Relaxed crystal structures

Tl2CeSe3 (P21/m), relaxed in r2SCAN+rVV10:
{"group": "P2_1/m", "cell": {"a": 8.047, "b": 4.263, "c": 10.722, "beta": 93.58}, "sites": [["Tl", "2e", 0.0679, 0.25, 0.163], ["Tl", "2e", 0.7608, 0.25, 0.5039], ["Ce", "2e", 0.4175, 0.25, 0.8297], ["Se", "2e", 0.1199, 0.25, 0.6873], ["Se", "2e", 0.444, 0.25, 0.3058], ["Se", "2e", 0.7007, 0.25, 0.0132]]}

Tl2BeSnTe4 (I-42m), relaxed in r2SCAN+rVV10:
{"group": "I-42m", "cell": {"a": 8.495, "c": 6.807}, "sites": [["Tl", "4c", 0, 0.5, 0], ["Be", "2a", 0, 0, 0], ["Sn", "2b", 0, 0, 0.5], ["Te", "8i", 0.1677, 0.1677, 0.222]]}

NaTl3Th2Te6 (C2/m), relaxed in r2SCAN+rVV10:
{"group": "C2/m", "cell": {"a": 7.88, "b": 13.615, "c": 8.474, "beta": 107.75}, "sites": [["Na", "2a", 0, 0, 0], ["Tl", "2d", 0, 0.5, 0.5], ["Tl", "4h", 0, 0.1614, 0.5], ["Th", "4g", 0, 0.3326, 0], ["Te", "4i", 0.2741, 0, 0.7832], ["Te", "8j", 0.2503, 0.3255, 0.7743]]}
